Relaxed structures from a DFT study of the aqueous cleavage of the Si-Si bond of SiH(OH)-SiH2 in the ring SiH(OH)(SiH2)4 (a cluster model of amorphous silicon) by water; 3 further explicit waters

They can include metastable forms and fragments. Learned potentials proposed many of the starting structures.

The reactants' complex (18 H, 5 O and 5 Si atoms, singlet), relaxed in B3LYP-D4 in a continuum of water:
28
pbc="F F F"
O 1.107 1.275 1.161
Si 1.539 -0.28 1.583
Si 2.744 -1.204 -0.215
Si 1.081 -1.767 -1.786
Si -0.857 -2.26 -0.518
Si -0.35 -1.689 1.717
O -1.587 1.482 -2.032
O -2.893 1.3 0.357
O 0.951 2.252 -1.384
O -1.133 2.184 2.214
H 0.285 1.663 1.585
H 2.316 -0.269 2.855
H 3.403 -2.453 0.261
H 3.788 -0.297 -0.766
H 0.813 -0.61 -2.682
H 1.486 -2.92 -2.636
H -2.017 -1.476 -1.021
H -1.201 -3.704 -0.627
H 0.041 -2.931 2.443
H -1.504 -1.077 2.429
H -0.645 1.728 -1.842
H -1.537 0.623 -2.477
H -2.427 1.318 -0.519
H -3.101 0.366 0.512
H 1.631 1.822 -1.924
H 1.074 1.887 -0.474
H -1.812 1.888 1.551
H -1.196 3.151 2.234

The products' complex (18 H, 5 O and 5 Si atoms, singlet), relaxed in B3LYP-D4 in a continuum of water:
28
pbc="F F F"
O -0.483 -2.603 2.391
Si 0.071 -2.521 0.839
Si -1.435 -1.328 -0.526
Si -0.58 -1.16 -2.706
Si 1.197 0.373 -2.763
Si 0.411 2.515 -2.212
O 1.588 -1.89 0.724
O 2.004 0.698 1.283
O -1.557 -0.366 3.431
O -0.449 1.741 2.007
H -0.871 -1.781 2.798
H 0.206 -3.927 0.388
H -1.671 0.044 0.001
H -2.752 -2.028 -0.552
H -0.121 -2.5 -3.166
H -1.63 -0.693 -3.655
H 2.257 -0.035 -1.802
H 1.805 0.416 -4.122
H -0.554 2.978 -3.246
H 1.522 3.5 -2.134
H 1.73 -0.92 0.899
H -0.288 2.493 -0.901
H 2.349 1.198 0.528
H 1.148 1.132 1.513
H -1.329 -0.245 4.366
H -1.174 0.417 2.97
H -0.425 2.604 2.451
H -0.965 1.889 1.197

An intermediate (18 H, 5 O and 5 Si atoms, singlet), relaxed in B3LYP-D4 in a continuum of water:
28
pbc="F F F"
O 0.889 0.696 -1.792
Si -0.448 -0.206 -2.185
Si -2.431 0.527 -1.164
Si -2.586 -0.056 1.111
Si -1.336 1.404 2.472
Si 0.555 2.119 1.266
O -0.262 -1.796 -1.702
O 0.716 -2.431 0.8
O 2.403 -0.523 0.981
O 3.409 -0.398 -1.394
H 0.952 1.052 -0.869
H -0.475 -0.187 -3.667
H -3.535 -0.112 -1.938
H -2.554 1.999 -1.35
H -4.035 -0.087 1.472
H -2.091 -1.457 1.232
H -0.978 0.62 3.696
H -2.304 2.444 2.948
H -0.155 3.066 0.319
H 1.172 3.122 2.217
H 0.249 -2.391 -2.276
H 0.01 -2.374 1.463
H 1.721 -1.3 0.956
H 0.276 -2.246 -0.065
H 1.834 0.351 1.002
H 2.873 -0.522 0.07
H 3.553 -1.264 -1.809
H 2.58 -0.048 -1.793

An intermediate (18 H, 5 O and 5 Si atoms, singlet), relaxed in B3LYP-D4 in a continuum of water:
28
pbc="F F F"
O -0.934 1.87 0.185
Si -0.642 0.338 -0.597
Si -1.591 -0.442 -2.615
Si 0.131 -1.773 -3.532
Si 2.072 -1.453 -2.236
Si 1.254 -0.959 -0.085
O 2.058 1.749 2.901
O -1.645 -0.131 3.18
O -0.51 2.079 2.682
O -1.84 -0.339 0.557
H -0.446 2.578 -0.26
H 0.341 1.093 -1.594
H -2.846 -1.259 -2.593
H -1.867 0.7 -3.537
H -0.265 -3.205 -3.371
H 0.371 -1.562 -4.99
H 2.944 -2.663 -2.288
H 2.882 -0.322 -2.769
H 1.095 -2.222 0.702
H 2.287 -0.16 0.651
H 2.321 1.074 2.25
H 2.335 1.389 3.759
H -2.534 -0.056 3.56
H -0.972 1.218 3.025
H -0.687 2.05 1.661
H 0.491 1.953 2.805
H -2.025 -1.268 0.355
H -1.777 -0.279 2.192

A reactant or product on its own (12 H, 2 O and 5 Si atoms, singlet), relaxed in B3LYP-D4 in a continuum of water:
19
pbc="F F F"
O -0.653 -1.967 1.75
Si -1.904 -1.043 1.178
O -2.408 -1.528 -0.326
Si -1.31 1.21 0.88
Si -0.427 1.516 -1.275
Si 1.327 0.001 -1.647
Si 2.857 0.123 0.128
H 0.228 -1.88 1.353
H -2.978 -1.288 2.171
H -2.827 -2.398 -0.423
H -2.514 2.067 1.069
H -0.298 1.601 1.899
H 0.089 2.905 -1.421
H -1.509 1.318 -2.278
H 0.775 -1.381 -1.709
H 2.007 0.289 -2.94
H 4.046 -0.738 -0.108
H 3.315 1.524 0.326
H 2.183 -0.332 1.374
